Relaxed surfaces of SrTcO3 (Pnma)

Miller indices refer to the conventional cell with roughly a = 5.6 Å, b = 7.9 Å, c = 5.6 Å. A slab's termination, or an adsorbate's site, needn't be the most stable one. Unless it was free, the lattice is the bulk crystal's, which may come from another functional.

A (010) slab (96 O, 32 Sr and 32 Tc atoms), relaxed in r2SCAN with the first 64 atoms held:
160
Lattice="7.9138 0 0 -0.0889 15.8273 0 0 0 31.2046" pbc="T T F"
O 5.764 -0.001 13.423
O -0.011 1.808 13.423
O 1.785 3.956 13.423
O 3.924 5.764 13.423
O 5.72 7.913 13.423
O -0.055 9.721 13.423
O 1.741 11.87 13.423
O 3.88 13.678 13.423
Tc 1.967 1.978 13.627
Tc 5.924 1.978 13.627
Tc 1.945 5.935 13.627
Tc 5.902 5.935 13.627
Tc 1.923 9.892 13.627
Tc 5.88 9.892 13.627
Tc 1.901 13.849 13.627
Tc 5.858 13.849 13.627
O 2.149 0.001 13.831
O 3.945 2.149 13.831
O 6.084 3.957 13.831
O -0.034 6.106 13.831
O 2.105 7.914 13.831
O 3.901 10.063 13.831
O 6.039 11.871 13.831
O -0.078 14.02 13.831
Sr 0.068 0.049 15.602
Sr 4.005 0.068 15.602
O 6.108 1.766 15.602
O 1.754 2.161 15.602
Sr 0.026 4.025 15.602
Sr 4.002 4.006 15.602
O 2.129 5.723 15.602
O 5.688 6.118 15.602
Sr 0.023 7.963 15.602
Sr 3.961 7.982 15.602
O 6.063 9.68 15.602
O 1.709 10.074 15.602
Sr -0.018 11.939 15.602
Sr 3.958 11.919 15.602
O 2.084 13.636 15.602
O 5.644 14.031 15.602
O 2.149 0.001 17.374
O 3.945 2.149 17.374
O 6.084 3.957 17.374
O -0.034 6.106 17.374
O 2.105 7.914 17.374
O 3.901 10.063 17.374
O 6.039 11.871 17.374
O -0.078 14.02 17.374
Tc 1.967 1.978 17.578
Tc 5.924 1.978 17.578
Tc 1.945 5.935 17.578
Tc 5.902 5.935 17.578
Tc 1.923 9.892 17.578
Tc 5.88 9.892 17.578
Tc 1.901 13.849 17.578
Tc 5.858 13.849 17.578
O 5.764 -0.001 17.782
O -0.011 1.808 17.782
O 1.785 3.956 17.782
O 3.924 5.764 17.782
O 5.72 7.913 17.782
O -0.055 9.721 17.782
O 1.741 11.87 17.782
O 3.88 13.678 17.782
O 5.959 1.808 7.667
O 1.889 2.103 7.668
O 1.969 5.486 7.702
O 5.792 14.255 7.705
Sr 4.117 0.034 7.937
Sr 7.728 0.048 7.928
Sr 0.127 3.869 7.926
Sr 3.733 3.879 7.934
O 5.886 4.022 9.289
O 1.881 15.724 9.297
O 7.836 5.881 9.527
Tc 1.91 5.99 9.537
O 1.908 7.923 9.509
O 5.856 11.821 9.51
Tc 5.854 13.751 9.539
O -0.068 13.86 9.522
Tc 1.954 1.898 9.634
O 3.926 1.96 9.575
Tc 5.898 2.018 9.632
O 3.888 9.868 9.599
O 7.883 1.955 9.745
O 3.918 5.858 9.734
O 3.85 13.88 9.749
Tc 5.896 5.982 9.792
Tc 1.926 9.833 9.777
Tc 5.839 9.907 9.777
Tc 1.867 13.759 9.795
O 5.915 0.017 9.883
O 1.927 3.903 9.88
O 5.867 7.913 9.929
O 7.845 9.868 9.863
O 1.896 11.833 9.925
Sr 0.013 3.897 11.65
O 6.068 5.612 11.643
Sr 3.841 7.824 11.559
Sr -0.018 7.882 11.568
Sr 7.768 11.834 11.572
Sr 3.908 11.884 11.553
O 1.734 14.18 11.642
Sr 3.884 15.784 11.649
O 2.108 1.744 11.657
O 5.78 2.218 11.655
Sr 3.831 3.926 11.657
O 1.798 6.132 11.658
O 2.121 9.64 11.66
O 5.7 10.151 11.66
O 6.01 13.645 11.659
Sr 7.696 15.8 11.659
O 2.164 1.726 19.545
O 5.744 2.236 19.545
O 6.055 5.731 19.545
Sr 7.741 7.886 19.545
O 2.063 9.657 19.548
O 5.736 10.132 19.55
Sr 3.786 11.84 19.548
O 1.754 14.046 19.547
Sr 7.812 3.92 19.633
O 1.778 6.266 19.563
Sr 3.928 7.87 19.555
Sr -0.031 11.811 19.555
O 6.023 13.525 19.561
Sr 3.796 15.738 19.645
Sr -0.063 15.795 19.636
Sr 3.952 3.971 19.651
O 5.912 -0.001 21.275
O 7.889 1.956 21.342
O 1.941 3.919 21.28
O 5.871 7.931 21.322
O 1.884 11.816 21.324
Tc 1.971 1.919 21.427
Tc 5.883 1.993 21.427
Tc 1.91 5.845 21.409
Tc 5.851 13.895 21.412
O 3.894 5.968 21.455
O 7.838 9.87 21.46
O 3.873 13.772 21.471
O 3.932 1.952 21.606
Tc 1.908 9.812 21.57
O 3.881 9.872 21.629
Tc 5.853 9.932 21.572
O 1.951 0.009 21.696
O 5.899 3.907 21.695
Tc 5.899 5.837 21.665
O -0.024 5.945 21.683
O 7.791 13.793 21.677
Tc 1.865 13.903 21.667
O 1.923 7.81 21.908
O 5.839 11.936 21.916
Sr 4.072 7.947 23.267
Sr 7.682 7.962 23.276
Sr 0.081 11.782 23.278
Sr 3.688 11.792 23.27
O 5.835 6.341 23.499
O 5.913 9.721 23.538
O 1.843 10.016 23.537
O 1.923 13.399 23.502
